Relaxed point defects in SrTa2N4 (Cmcm)

Each is one defect in a periodic cell, named by the atoms that it adds and removes. Nearby atoms may have rearranged, and its site needn't be the most stable one. Unless it was free, the lattice is the bulk crystal's, which may come from another functional.

N in place of one Sr atom (N57Sr13Ta28, charge -5), loosely relaxed in r2SCAN:
98
Lattice="0 -10.5189 0 0 0 10.6526 -10.9579 -5.2594 0" pbc="T T T"
N -3.204 -10.502 0.008
N -7.738 -5.254 0.017
Ta -9.512 -6.628 0.727
Ta -3.203 -6.635 0.748
Ta -1.53 -1.346 0.65
Ta -10.903 -12.027 0.849
Ta -7.732 -11.945 0.781
Ta -4.585 -11.947 0.781
Ta -6.376 -6.662 0.779
N -1.59 -7.93 0.992
N -9.364 -13.198 1.069
N -6.259 -13.201 1.146
N -10.949 -7.99 1.099
N -7.813 -7.972 1.097
N -4.689 -7.954 1.095
N -3.173 -2.739 1.1
N -0.833 -10.621 2.182
N -7.829 -11.278 2.657
N -4.619 -11.263 2.672
Sr -9.399 -9.306 2.664
Sr -6.22 -9.341 2.659
Sr -2.958 -9.252 2.664
N -9.395 -6.174 2.668
N -3.141 -6.062 2.652
N -6.304 -6.037 2.662
N -0.021 -6.005 2.653
Sr -8.052 -4.11 2.654
Sr -4.74 -4.103 2.666
Sr -1.585 -4.011 2.671
N -1.612 -0.985 2.689
N -6.265 -13.187 4.181
N -7.805 -7.966 4.227
N -4.686 -7.948 4.234
N -3.15 -2.704 4.247
N -0.021 -2.697 4.231
N -9.374 -13.193 4.251
N -1.595 -7.937 4.29
Ta -10.956 -12.047 4.473
Ta -7.761 -11.921 4.527
Ta -4.605 -11.93 4.541
Ta -6.363 -6.657 4.54
Ta -9.49 -6.621 4.563
Ta -3.165 -6.649 4.553
Ta -1.538 -1.38 4.898
N -9.482 -10.501 5.331
N -6.392 -10.493 5.324
N -7.729 -5.24 5.3
N -4.621 -5.226 5.341
N -1.629 -5.218 5.335
N -3.202 -10.496 5.353
N -10.909 -5.271 5.41
Ta -9.446 -14.379 6.072
Ta -1.496 -9.176 6.137
Ta -10.812 -9.144 6.066
Ta -7.686 -9.072 6.098
Ta -4.55 -9.053 6.109
Ta -3.14 -3.906 6.063
Ta -6.3 -3.763 6.114
N -7.799 -13.032 6.432
N -9.379 -7.801 6.416
N -6.24 -7.779 6.448
N -4.727 -2.524 6.423
N -10.935 -13.045 6.458
N -3.139 -7.766 6.483
N -1.579 -2.492 6.465
N -9.334 -14.963 7.941
Sr -9.38 -11.668 7.969
Sr -3.154 -11.707 8.006
Sr -6.266 -11.637 7.994
N -10.938 -9.671 7.978
N -7.804 -9.681 7.986
N -4.673 -9.719 7.988
N -1.566 -9.725 8.008
Sr -10.917 -6.445 8.008
Sr -7.801 -6.408 7.985
Sr -4.683 -6.368 7.995
Sr -1.551 -6.431 7.99
N -6.255 -4.441 7.99
N -3.122 -4.393 7.975
N -10.912 -13.078 9.508
N -7.785 -13.058 9.534
N -6.241 -7.795 9.533
N -3.142 -7.782 9.502
N -1.571 -2.507 9.542
N -9.374 -7.808 9.563
N -4.714 -2.51 9.554
Ta -9.404 -14.357 9.842
Ta -10.842 -9.132 9.905
Ta -7.697 -9.08 9.877
Ta -4.557 -9.062 9.866
Ta -6.224 -3.794 9.854
Ta -3.032 -3.847 9.895
Ta -1.465 -9.162 9.961
N -10.795 -5.285 10.407
N -9.505 -10.517 10.637
N -6.404 -10.503 10.65
N -4.658 -5.237 10.637
N -1.63 -5.218 10.607

N in place of one Sr atom (N57Sr13Ta28, charge +2, atomic moments summing to 0.7 μB), loosely relaxed in r2SCAN:
98
Lattice="0 -10.5189 0 0 0 10.6526 -10.9579 -5.2594 0" pbc="T T T"
N -6.362 -10.5 0
Ta -9.318 -6.784 0.491
Ta -1.53 -1.503 0.454
Ta -7.746 -11.94 0.818
Ta -4.635 -11.894 0.794
Ta -6.143 -6.651 0.778
Ta -3.011 -6.653 0.792
Ta -10.853 -12.047 0.879
N -0.036 -2.691 1.01
N -9.349 -13.208 1.097
N -6.269 -13.18 1.124
N -7.874 -7.909 1.102
N -4.688 -7.908 1.114
N -1.574 -7.921 1.073
N -3.118 -2.624 1.101
N -4.636 -11.26 2.658
N -7.83 -11.243 2.658
Sr -2.875 -9.365 2.657
Sr -9.419 -9.306 2.659
Sr -6.225 -9.317 2.657
N -9.808 -6.033 2.651
N -6.327 -6.044 2.658
N -3.119 -6.001 2.658
N -0.002 -5.979 2.656
Sr -8.092 -4.164 2.657
Sr -4.762 -4.08 2.658
Sr -1.579 -4.029 2.658
N -1.168 -0.745 2.658
N -0.006 -0.271 2.663
N -9.352 -13.206 4.219
N -6.273 -13.177 4.191
N -7.874 -7.906 4.218
N -4.691 -7.906 4.204
N -1.579 -7.919 4.244
N -3.12 -2.623 4.216
N -0.034 -2.689 4.307
Ta -10.866 -12.047 4.431
Ta -7.761 -11.937 4.496
Ta -4.654 -11.893 4.519
Ta -3.027 -6.65 4.519
Ta -6.154 -6.645 4.532
Ta -9.328 -6.787 4.835
Ta -1.542 -1.501 4.863
N -9.525 -10.526 5.326
N -6.354 -10.498 5.314
N -3.213 -10.511 5.342
N -7.965 -5.259 5.349
N -4.792 -5.205 5.32
N -1.672 -5.204 5.343
N -0.119 -10.557 5.482
Ta -9.314 -14.336 6.129
Ta -10.911 -9.238 6.06
Ta -7.678 -9.1 6.102
Ta -1.439 -9.083 6.118
Ta -4.55 -9.048 6.106
Ta -3.154 -3.856 6.109
Ta -6.233 -3.787 6.124
N -10.946 -13.072 6.428
N -7.828 -13.061 6.44
N -6.268 -7.799 6.405
N -3.14 -7.774 6.432
N -4.724 -2.548 6.42
N -9.409 -7.832 6.48
N -1.627 -2.542 6.5
N -9.381 -14.971 7.983
Sr -9.387 -11.655 7.983
Sr -6.263 -11.631 7.985
Sr -3.182 -11.629 7.983
N -7.803 -9.679 7.984
N -4.689 -9.656 7.984
N -1.582 -9.674 7.983
Sr -7.823 -6.403 7.985
Sr -4.721 -6.409 7.983
Sr -1.581 -6.417 7.982
N -6.274 -4.443 7.983
N -3.163 -4.437 7.982
N -0.01 -4.437 7.982
Sr -0.022 -1.158 7.984
N -10.946 -13.066 9.538
N -7.828 -13.063 9.529
N -9.411 -7.833 9.493
N -3.142 -7.775 9.538
N -4.722 -2.544 9.546
N -1.628 -2.543 9.467
N -6.27 -7.797 9.566
Ta -9.312 -14.333 9.837
Ta -1.432 -9.078 9.848
Ta -6.22 -3.787 9.842
Ta -10.905 -9.233 9.898
Ta -7.68 -9.105 9.863
Ta -4.556 -9.049 9.86
Ta -3.148 -3.858 9.851
N -0.132 -10.561 10.486
N -9.53 -10.526 10.637
N -3.22 -10.509 10.626
N -7.976 -5.256 10.616
N -4.802 -5.208 10.647
N -1.684 -5.203 10.62

N in place of one Sr atom (N57Sr13Ta28, charge -2, atomic moments summing to 0.7 μB), loosely relaxed in r2SCAN:
98
Lattice="0 -10.5189 0 0 0 10.6526 -10.9579 -5.2594 0" pbc="T T T"
N -7.713 -5.238 0.001
Ta -1.699 -1.513 0.486
Ta -7.949 -11.899 0.796
Ta -4.83 -11.93 0.79
Ta -9.539 -6.666 0.767
Ta -6.394 -6.665 0.8
Ta -3.246 -6.665 0.796
Ta -0.126 -6.761 0.874
N -9.385 -13.165 1.066
N -6.27 -13.18 1.12
N -7.807 -7.95 1.098
N -4.685 -7.943 1.103
N -1.61 -7.937 1.076
N -3.12 -2.685 1.064
N -0.025 -2.679 1.076
N -4.608 -11.284 2.648
N -1.547 -1.033 2.627
N -7.82 -11.268 2.656
Sr -9.377 -9.301 2.688
Sr -6.198 -9.342 2.675
Sr -2.926 -9.311 2.658
N -9.41 -6.184 2.673
N -6.307 -6.02 2.658
N -3.142 -6.023 2.654
N -0.007 -5.976 2.663
Sr -8.074 -4.107 2.651
Sr -4.744 -4.091 2.657
Sr -1.579 -4.041 2.679
N -0.785 -10.678 3.122
N -9.354 -13.178 4.246
N -6.244 -13.19 4.182
N -10.944 -7.982 4.246
N -7.805 -7.948 4.237
N -4.684 -7.933 4.21
N -3.151 -2.723 4.242
N -1.585 -7.912 4.275
Ta -10.926 -12.036 4.457
Ta -7.753 -11.937 4.54
Ta -4.606 -11.943 4.53
Ta -3.172 -6.651 4.544
Ta -6.329 -6.648 4.541
Ta -9.447 -6.619 4.592
Ta -1.509 -1.4 4.683
N -9.449 -10.5 5.329
N -6.335 -10.492 5.317
N -3.15 -10.505 5.3
N -7.809 -5.255 5.304
N -4.693 -5.229 5.326
N -1.627 -5.229 5.344
N -10.825 -5.272 5.573
Ta -10.787 -9.109 6.044
Ta -9.337 -14.369 6.106
Ta -7.671 -9.085 6.082
Ta -4.549 -9.062 6.088
Ta -1.429 -9.107 6.077
Ta -2.997 -3.858 6.059
Ta -6.168 -3.772 6.1
N -10.917 -13.068 6.437
N -7.769 -13.05 6.423
N -9.357 -7.816 6.431
N -6.216 -7.795 6.43
N -3.113 -7.792 6.443
N -4.695 -2.515 6.431
N -1.545 -2.536 6.446
Sr -3.121 -11.674 7.941
Sr -1.55 -6.397 7.946
N -9.335 -14.927 8.006
Sr -9.359 -11.67 7.96
Sr -6.241 -11.639 7.981
N -10.935 -9.711 7.991
N -7.796 -9.687 7.982
N -4.668 -9.704 7.969
N -1.561 -9.702 7.958
Sr -10.911 -6.405 7.977
Sr -7.798 -6.395 7.97
Sr -4.68 -6.375 7.955
N -6.255 -4.436 7.987
N -3.126 -4.429 7.979
N -7.81 -13.033 9.538
N -9.375 -7.807 9.535
N -6.24 -7.779 9.521
N -3.129 -7.797 9.507
N -0.004 -7.809 9.529
N -1.543 -2.573 9.469
N -4.7 -2.541 9.539
Ta -7.934 -9.057 9.842
Ta -1.674 -9.055 9.817
Ta -4.811 -9.044 9.828
Ta -0.068 -3.921 9.842
Ta -6.401 -3.798 9.837
Ta -3.281 -3.849 9.831
Ta -9.524 -14.339 9.865
N -9.253 -10.475 10.622
N -6.096 -10.497 10.646
N -2.956 -10.519 10.595
N -10.827 -5.292 10.558
N -1.414 -5.273 10.637
N -4.568 -5.243 10.63

N in place of one Ta atom (N57Sr14Ta27, charge +2), loosely relaxed in r2SCAN:
98
Lattice="0 -10.5189 0 0 0 10.6526 -10.9579 -5.2594 0" pbc="T T T"
N -3.085 -10.456 0.016
N -7.939 -5.283 0.036
N -4.799 -5.255 0.024
N -0.023 -0.017 0.045
N -10.315 -12.659 0.552
Ta -7.799 -11.71 0.602
Ta -3.158 -6.512 0.715
Ta -4.656 -11.98 0.809
Ta -9.33 -6.696 0.845
Ta -6.233 -6.731 0.819
Ta -1.486 -1.424 0.791
N -6.212 -13.196 1.079
N -10.945 -8.006 1.09
N -7.836 -7.962 1.116
N -4.752 -7.952 1.137
N -3.117 -2.676 1.09
N -1.503 -7.856 1.194
N -0.338 -7.181 1.468
N -0.087 -6.433 2.518
N -7.912 -11.488 2.56
Sr -9.449 -9.51 2.59
Sr -3.148 -9.33 2.641
Sr -1.549 -4.171 2.608
Sr -7.813 -4.061 2.58
N -4.681 -11.305 2.672
Sr -6.294 -9.41 2.669
Sr -0.031 -9.432 2.708
N -3.128 -6.086 2.657
N -9.387 -6.025 2.669
N -6.282 -6.015 2.683
Sr -4.688 -4.095 2.675
N -1.56 -0.807 2.658
N -9.428 -13.295 4.2
N -6.25 -13.228 4.21
N -10.946 -7.994 4.178
N -7.837 -7.993 4.174
N -4.709 -7.96 4.219
N -3.119 -2.7 4.2
N -1.62 -8.012 4.273
Ta -7.693 -11.983 4.503
Ta -4.549 -11.939 4.531
Ta -9.273 -6.761 4.504
Ta -6.159 -6.683 4.507
Ta -3.054 -6.685 4.534
Ta -1.43 -1.48 4.514
Ta -10.893 -12.032 4.647
N -9.584 -10.552 5.235
N -6.446 -10.535 5.266
N -0.182 -10.526 5.335
N -7.971 -5.282 5.321
N -4.819 -5.263 5.33
N -1.67 -5.274 5.277
N -3.26 -10.496 5.369
Ta -9.229 -14.347 5.997
Ta -10.84 -9.121 6.128
Ta -7.7 -9.092 6.089
Ta -1.476 -9.11 6.095
Ta -4.57 -9.047 6.141
Ta -6.097 -3.825 6.127
Ta -2.993 -3.845 6.125
N -7.841 -13.075 6.396
N -10.955 -13.047 6.404
N -9.396 -7.838 6.411
N -6.272 -7.825 6.419
N -1.539 -2.577 6.418
N -4.674 -2.543 6.424
N -3.147 -7.798 6.473
N -7.817 -9.743 7.939
Sr -7.795 -6.385 7.919
N -9.399 -14.975 7.968
Sr -6.257 -11.682 7.978
Sr -3.109 -11.608 7.973
N -10.93 -9.762 8
N -4.7 -9.699 8.021
Sr -4.701 -6.364 8.004
N -3.1 -4.463 7.958
N -6.274 -4.374 8.006
Sr -0.011 -1.163 7.96
Sr -9.38 -11.726 8.05
N -1.487 -9.555 8.075
Sr -1.56 -6.442 8.093
N -9.384 -7.792 9.486
N -6.224 -7.769 9.531
N -4.7 -2.52 9.515
N -1.516 -2.518 9.514
N -7.94 -13.084 9.731
N -3.123 -7.795 9.657
Ta -9.31 -14.561 9.769
Ta -7.791 -9.027 9.763
Ta -2.971 -3.745 9.828
Ta -10.792 -9.115 9.871
Ta -4.677 -9.054 9.883
Ta -6.112 -3.805 9.937
N -10.8 -13.102 9.981
Ta -1.577 -9.144 9.968
N -6.296 -10.504 10.647
N -9.213 -10.336 10.556
N -1.824 -5.182 10.628

N in place of one Ta atom (N57Sr14Ta27, charge +4), loosely relaxed in r2SCAN:
98
Lattice="0 -10.5189 0 0 0 10.6526 -10.9579 -5.2594 0" pbc="T T T"
N -10.905 -15.699 0.035
N -6.232 -10.51 0.014
N -3.026 -10.484 0.016
N -7.866 -5.321 0
N -4.747 -5.243 0.019
N -10.196 -12.617 0.353
Ta -7.763 -11.731 0.611
Ta -3.249 -6.479 0.686
Ta -4.695 -11.97 0.828
Ta -6.303 -6.723 0.839
Ta -1.547 -1.432 0.84
Ta -9.397 -6.704 0.853
N -6.198 -13.205 1.092
N -10.956 -7.962 1.114
N -7.851 -7.959 1.121
N -4.752 -7.928 1.122
N -3.104 -2.663 1.097
N -1.476 -7.836 1.255
N -0.524 -7.062 1.605
N -0.165 -6.353 2.535
N -7.931 -11.519 2.558
Sr -9.453 -9.509 2.598
N -3.109 -6.107 2.65
Sr -7.808 -4.054 2.615
Sr -1.56 -4.139 2.635
N -4.673 -11.3 2.679
Sr -6.292 -9.415 2.672
Sr -0.006 -9.428 2.748
Sr -3.157 -9.312 2.658
N -9.381 -6.015 2.668
N -6.291 -6.008 2.676
Sr -4.682 -4.1 2.696
N -1.557 -0.782 2.679
N -9.458 -13.261 4.23
N -6.238 -13.219 4.212
N -10.941 -7.988 4.192
N -7.835 -7.992 4.17
N -4.707 -7.951 4.212
N -3.105 -2.69 4.206
N -1.583 -7.994 4.292
Ta -7.689 -11.985 4.526
Ta -4.54 -11.938 4.546
Ta -9.266 -6.758 4.505
Ta -6.158 -6.69 4.517
Ta -3.061 -6.672 4.535
Ta -1.426 -1.461 4.545
Ta -10.907 -12.05 4.811
N -9.559 -10.543 5.283
N -6.426 -10.541 5.269
N -0.166 -10.513 5.347
N -7.964 -5.275 5.316
N -4.804 -5.268 5.325
N -1.665 -5.282 5.303
N -3.224 -10.491 5.385
Ta -9.222 -14.366 6.009
Ta -10.827 -9.102 6.126
Ta -7.713 -9.118 6.085
Ta -4.593 -9.055 6.149
Ta -1.518 -9.133 6.103
Ta -6.088 -3.824 6.117
Ta -2.983 -3.846 6.119
N -7.827 -13.087 6.393
N -9.389 -7.838 6.422
N -6.273 -7.834 6.407
N -1.528 -2.579 6.431
N -4.665 -2.547 6.424
N -3.149 -7.813 6.465
N -0.004 -7.79 6.496
N -7.822 -9.736 7.941
Sr -7.779 -6.425 7.899
N -9.364 -15.004 7.964
Sr -9.346 -11.705 8.029
Sr -6.24 -11.675 7.967
Sr -3.111 -11.628 7.978
N -10.936 -9.785 8.019
N -4.696 -9.69 8.027
Sr -4.696 -6.38 7.997
N -3.104 -4.463 7.957
N -6.257 -4.392 8.002
Sr -0.006 -1.157 7.97
N -1.52 -9.597 8.083
Sr -1.588 -6.442 8.079
N -9.42 -7.808 9.501
N -6.243 -7.791 9.526
N -4.689 -2.517 9.516
N -1.502 -2.548 9.519
N -7.89 -13.108 9.712
N -3.089 -7.8 9.702
Ta -9.202 -14.627 9.772
Ta -7.896 -9.011 9.775
Ta -3.001 -3.761 9.816
Ta -10.916 -9.143 9.856
Ta -4.781 -9.051 9.899
Ta -6.089 -3.806 9.905
N -10.732 -13.064 10.01
Ta -1.66 -9.207 9.96
N -9.196 -10.386 10.586
N -1.78 -5.171 10.592

N in place of one Ta atom (N57Sr14Ta27, charge +3, atomic moments summing to 0.7 μB), loosely relaxed in r2SCAN:
98
Lattice="0 -10.5189 0 0 0 10.6526 -10.9579 -5.2594 0" pbc="T T T"
N -10.943 -15.766 0.047
N -6.247 -10.503 0.01
N -3.041 -10.472 0.02
N -7.903 -5.296 0.023
N -4.767 -5.248 0.026
N -10.3 -12.691 0.503
Ta -7.775 -11.698 0.608
Ta -3.21 -6.497 0.701
Ta -4.676 -11.98 0.826
Ta -6.278 -6.725 0.838
Ta -1.512 -1.431 0.826
Ta -9.371 -6.7 0.856
N -6.198 -13.202 1.094
N -10.943 -7.99 1.109
N -7.841 -7.959 1.123
N -4.756 -7.939 1.133
N -3.105 -2.67 1.1
N -1.497 -7.867 1.206
N -0.399 -7.152 1.476
N -0.106 -6.405 2.458
N -7.908 -11.496 2.566
Sr -9.447 -9.52 2.601
Sr -1.546 -4.169 2.625
Sr -7.812 -4.048 2.593
N -4.673 -11.298 2.681
Sr -6.292 -9.408 2.677
Sr -0.019 -9.423 2.724
Sr -3.147 -9.314 2.651
N -3.119 -6.097 2.657
N -9.384 -6.017 2.673
N -6.287 -6.005 2.684
Sr -4.682 -4.095 2.691
N -1.559 -0.791 2.673
N -9.446 -13.273 4.216
N -6.243 -13.222 4.219
N -10.945 -7.995 4.189
N -7.836 -7.988 4.179
N -4.707 -7.953 4.218
N -3.112 -2.695 4.209
N -1.595 -7.995 4.282
Ta -7.69 -11.975 4.516
Ta -4.545 -11.938 4.54
Ta -9.274 -6.759 4.505
Ta -6.158 -6.685 4.513
Ta -3.06 -6.675 4.537
Ta -1.428 -1.472 4.532
Ta -10.905 -12.053 4.747
N -9.573 -10.548 5.262
N -6.432 -10.532 5.274
N -0.176 -10.519 5.345
N -7.971 -5.279 5.326
N -4.812 -5.263 5.332
N -1.667 -5.278 5.292
N -3.239 -10.492 5.38
Ta -9.224 -14.357 6.011
Ta -10.832 -9.11 6.13
Ta -7.71 -9.098 6.099
Ta -1.513 -9.131 6.109
Ta -4.583 -9.048 6.149
Ta -6.09 -3.823 6.126
Ta -2.986 -3.845 6.13
N -7.835 -13.078 6.397
N -9.396 -7.833 6.423
N -6.273 -7.825 6.419
N -1.532 -2.576 6.431
N -4.667 -2.544 6.43
N -3.145 -7.804 6.469
N -0.003 -7.781 6.451
N -7.821 -9.741 7.945
Sr -7.789 -6.392 7.916
N -9.383 -14.979 7.972
Sr -6.25 -11.677 7.982
Sr -3.108 -11.615 7.984
N -10.933 -9.775 8.015
N -4.699 -9.692 8.026
Sr -4.696 -6.367 8.001
N -3.099 -4.463 7.963
N -6.265 -4.376 8.011
Sr -0.008 -1.154 7.977
Sr -9.365 -11.724 8.063
N -1.502 -9.575 8.075
Sr -1.571 -6.452 8.104
N -9.403 -7.799 9.497
N -6.23 -7.776 9.528
N -4.694 -2.516 9.521
N -1.504 -2.539 9.523
N -7.92 -13.087 9.742
N -3.108 -7.799 9.68
Ta -9.266 -14.585 9.778
Ta -7.857 -9.01 9.772
Ta -2.986 -3.755 9.828
Ta -10.862 -9.126 9.858
Ta -4.74 -9.046 9.894
Ta -6.102 -3.803 9.929
N -10.777 -13.089 9.991
Ta -1.626 -9.177 9.973
N -9.191 -10.359 10.569
N -1.8 -5.178 10.613

Sr in place of one N atom (N55Sr15Ta28, charge +3), loosely relaxed in r2SCAN:
98
Lattice="0 -10.5189 0 0 0 10.6526 -10.9579 -5.2594 0" pbc="T T T"
N -1.509 -5.291 -0.001
Ta -4.931 -11.989 0.769
Ta -7.977 -11.935 0.836
Sr -0.016 -10.125 0.785
Ta -9.07 -6.928 0.799
Ta -6.048 -6.692 0.78
Ta -0.063 -6.694 0.773
Ta -3.068 -6.601 0.798
Ta -1.88 -1.69 0.783
N -10.949 -7.875 1.038
N -9.389 -13.345 1.067
N -6.315 -13.267 1.076
N -7.712 -8.118 1.144
N -1.546 -8.092 1.065
N -4.658 -8.017 1.07
N -3.245 -2.872 1.146
N -4.683 -11.376 2.634
N -7.843 -11.334 2.648
Sr -3.123 -9.357 2.592
N -6.267 -6.112 2.632
N -3.125 -6.061 2.623
N -9.474 -5.987 2.61
Sr -7.831 -4.126 2.632
N -1.49 -0.738 2.612
N -10.955 -11.447 2.666
Sr -9.417 -9.434 2.714
Sr -6.228 -9.394 2.698
Sr -1.535 -4.168 2.729
Sr -4.723 -4.131 2.719
Sr 0.001 -9.104 3.151
N -6.248 -13.205 4.219
N -7.862 -7.945 4.184
N -4.709 -7.943 4.2
N -3.104 -2.689 4.199
N -0.005 -2.671 4.209
N -9.332 -13.153 4.284
N -1.622 -7.876 4.278
Ta -1.553 -1.381 4.45
Ta -4.644 -11.921 4.524
Ta -9.443 -6.654 4.456
Ta -6.345 -6.667 4.54
Ta -7.767 -11.995 4.578
Ta -3.221 -6.742 4.577
Ta -0.021 -6.538 4.691
N -9.434 -10.484 5.342
N -6.239 -10.509 5.307
N -3.15 -10.504 5.282
N -0.008 -10.504 5.29
N -4.714 -5.256 5.318
N -7.805 -5.246 5.281
N -1.511 -5.211 5.337
Ta -9.32 -14.344 6.095
Ta -7.819 -9.055 6.053
Ta -4.689 -9.123 6.089
Ta -1.573 -9.088 6.098
Ta -10.929 -9.047 6.138
Ta -6.2 -3.843 6.089
Ta -3.081 -3.78 6.074
N -10.946 -13.061 6.391
N -7.789 -13.084 6.449
N -9.367 -7.806 6.414
N -6.271 -7.833 6.391
N -3.148 -7.82 6.433
N -4.663 -2.577 6.418
N -1.567 -2.55 6.431
Sr -6.218 -11.672 7.932
Sr -9.413 -11.62 7.925
N -1.548 -9.754 7.92
Sr -10.955 -6.468 7.919
Sr -4.726 -6.423 7.902
Sr -1.525 -6.363 7.919
N -9.388 -4.514 7.916
Sr -3.115 -11.698 8.042
N -7.837 -9.728 7.958
N -4.688 -9.689 7.975
N -10.947 -9.633 8.027
Sr -7.83 -6.438 7.997
N -6.251 -4.452 7.982
N -3.115 -4.491 7.98
N -7.729 -12.976 9.458
N -6.297 -7.831 9.548
N -3.231 -7.702 9.46
N -10.943 -13.229 9.57
N -9.34 -7.81 9.572
N -4.67 -2.559 9.554
N -1.59 -2.554 9.566
Ta -9.102 -14.203 9.667
Ta -1.852 -8.923 9.676
Ta -7.934 -9.201 9.798
Ta -4.896 -9.091 9.844
Ta -3.106 -3.991 9.829
Ta -6.085 -3.872 9.839
Ta -0.066 -3.88 9.959
N -9.33 -10.559 10.645
N -2.805 -10.553 10.598
N -6.169 -10.547 10.629
N -8.081 -5.282 10.614
N -4.74 -5.286 10.632

Sr in place of one N atom (N55Sr15Ta28, charge +5), loosely relaxed in r2SCAN:
98
Lattice="0 -10.5189 0 0 0 10.6526 -10.9579 -5.2594 0" pbc="T T T"
N -6.281 -10.523 0.016
N -7.845 -5.273 0.007
N -4.664 -5.261 0.013
N -0.012 -0.024 0.017
Ta -10.903 -12.112 0.116
Ta -3.26 -6.682 0.718
Ta -1.569 -1.376 0.748
Ta -7.792 -11.915 0.766
Ta -4.7 -11.942 0.811
Ta -9.472 -6.686 0.787
Ta -6.373 -6.683 0.805
N -9.502 -13.155 1.034
N -1.458 -7.9 1.003
N -6.272 -13.178 1.126
N -7.855 -7.956 1.116
N -4.714 -7.922 1.125
N -3.156 -2.662 1.079
N -0.02 -2.701 1.109
Sr -10.953 -14.69 2.663
N -7.971 -11.346 2.663
N -4.681 -11.276 2.664
Sr -6.27 -9.375 2.663
Sr -9.367 -9.253 2.663
Sr -3.106 -9.322 2.663
Sr -0.608 -6.375 2.661
N -9.41 -6.085 2.664
N -2.991 -6.081 2.664
N -6.311 -6.036 2.663
Sr -7.872 -4.065 2.663
Sr -4.719 -4.143 2.662
Sr -1.714 -3.761 2.664
N -1.582 -0.855 2.664
N -6.274 -13.177 4.201
N -7.856 -7.955 4.21
N -4.714 -7.922 4.202
N -3.157 -2.662 4.249
N -0.021 -2.702 4.218
N -9.504 -13.154 4.289
N -1.459 -7.898 4.325
Ta -4.707 -11.944 4.516
Ta -9.477 -6.686 4.542
Ta -6.376 -6.681 4.523
Ta -7.798 -11.913 4.559
Ta -3.261 -6.682 4.607
Ta -1.574 -1.374 4.579
Ta -10.904 -12.114 5.211
N -6.28 -10.522 5.308
N -3.091 -10.503 5.331
N -7.843 -5.272 5.321
N -4.664 -5.261 5.314
N -0.01 -0.025 5.31
N -9.394 -10.537 5.415
N -1.509 -5.246 5.392
Ta -9.244 -14.461 6.122
Ta -1.696 -9.177 6.108
Ta -7.903 -9.088 6.118
Ta -4.811 -9.09 6.115
Ta -6.164 -3.83 6.128
Ta -3.083 -3.825 6.117
Ta -0.027 -3.819 6.149
N -7.806 -13.126 6.407
N -9.402 -7.82 6.438
N -6.28 -7.821 6.413
N -3.161 -7.838 6.404
N -4.692 -2.564 6.435
N -1.563 -2.552 6.443
N -10.921 -13.164 6.703
Sr -9.275 -11.66 7.989
Sr -6.252 -11.674 7.989
Sr -3.156 -11.68 7.99
N -7.815 -9.684 7.989
N -4.73 -9.7 7.989
N -1.612 -9.718 7.991
Sr -7.798 -6.456 7.99
Sr -4.706 -6.424 7.99
Sr -1.654 -6.404 7.991
N -9.33 -4.512 7.989
N -6.233 -4.463 7.99
N -0.002 -4.505 7.989
N -3.142 -4.432 7.989
Sr -0.004 -1.129 7.99
N -10.922 -13.164 9.278
N -9.404 -7.82 9.541
N -4.693 -2.564 9.545
N -1.565 -2.551 9.537
N -7.806 -13.126 9.57
N -6.281 -7.821 9.565
N -3.162 -7.838 9.576
Ta -0.029 -3.82 9.828
Ta -9.243 -14.463 9.856
Ta -1.696 -9.178 9.874
Ta -7.905 -9.087 9.86
Ta -4.812 -9.09 9.862
Ta -6.165 -3.829 9.852
Ta -3.085 -3.826 9.858
N -9.396 -10.537 10.563
N -3.094 -10.504 10.648
N -1.51 -5.246 10.586
